Relaxed crystal structures

Mg3Ta6O11 (P-3m1), relaxed in PBE:
{"group": "P-3m1", "cell": {"a": 6.086, "c": 7.535}, "sites": [["Mg", "1b", 0, 0, 0.5], ["Mg", "2d", "1/3", "2/3", 0.425], ["Ta", "6i", 0.8466, 0.1534, 0.1516], ["O", "3e", 0.5, 0, 0], ["O", "6i", 0.1562, 0.8438, 0.3263], ["O", "2d", "1/3", "2/3", 0.69]]}

HfTa3O6 (R-3), relaxed in PBE:
{"group": "R-3", "cell": {"a": 8.194, "c": 14.652}, "sites": [["Hf", "6c", 0, 0, 0.2756], ["Ta", "18f", 0.209, 0.0215, 0.0769], ["O", "18f", 0.1834, 0.2054, 0.1725], ["O", "18f", 0.2451, 0.8295, 0.0031]]}

TaWB2O8 (I-4m2), relaxed in r2SCAN:
{"group": "I-4m2", "cell": {"a": 6.259, "c": 5.426}, "sites": [["Ta", "2a", 0, 0, 0], ["W", "2d", 0, 0.5, 0.75], ["B", "2b", 0, 0, 0.5], ["B", "2c", 0, 0.5, 0.25], ["O", "8i", 0.3252, 0, 0.9297], ["O", "8i", 0.1761, 0, 0.3218]]}
